Relaxed crystal structures

Ga2GeSe (I-42d), relaxed in rev-vdW-DF2:
{"group": "I-42d", "cell": {"a": 5.782, "c": 11.694}, "sites": [["Ga", "8d", 0.2284, 0.25, 0.125], ["Ge", "4a", 0, 0, 0], ["Se", "4b", 0, 0, 0.5]]}

Ga2SeS (R3m), relaxed in r2SCAN+rVV10:
{"group": "R3m", "cell": {"a": 3.671, "c": 23.674}, "sites": [["Ga", "3a", 0, 0, 0], ["Ga", "3a", 0, 0, 0.1028], ["S", "3a", 0, 0, 0.2897], ["Se", "3a", 0, 0, 0.4867]]}
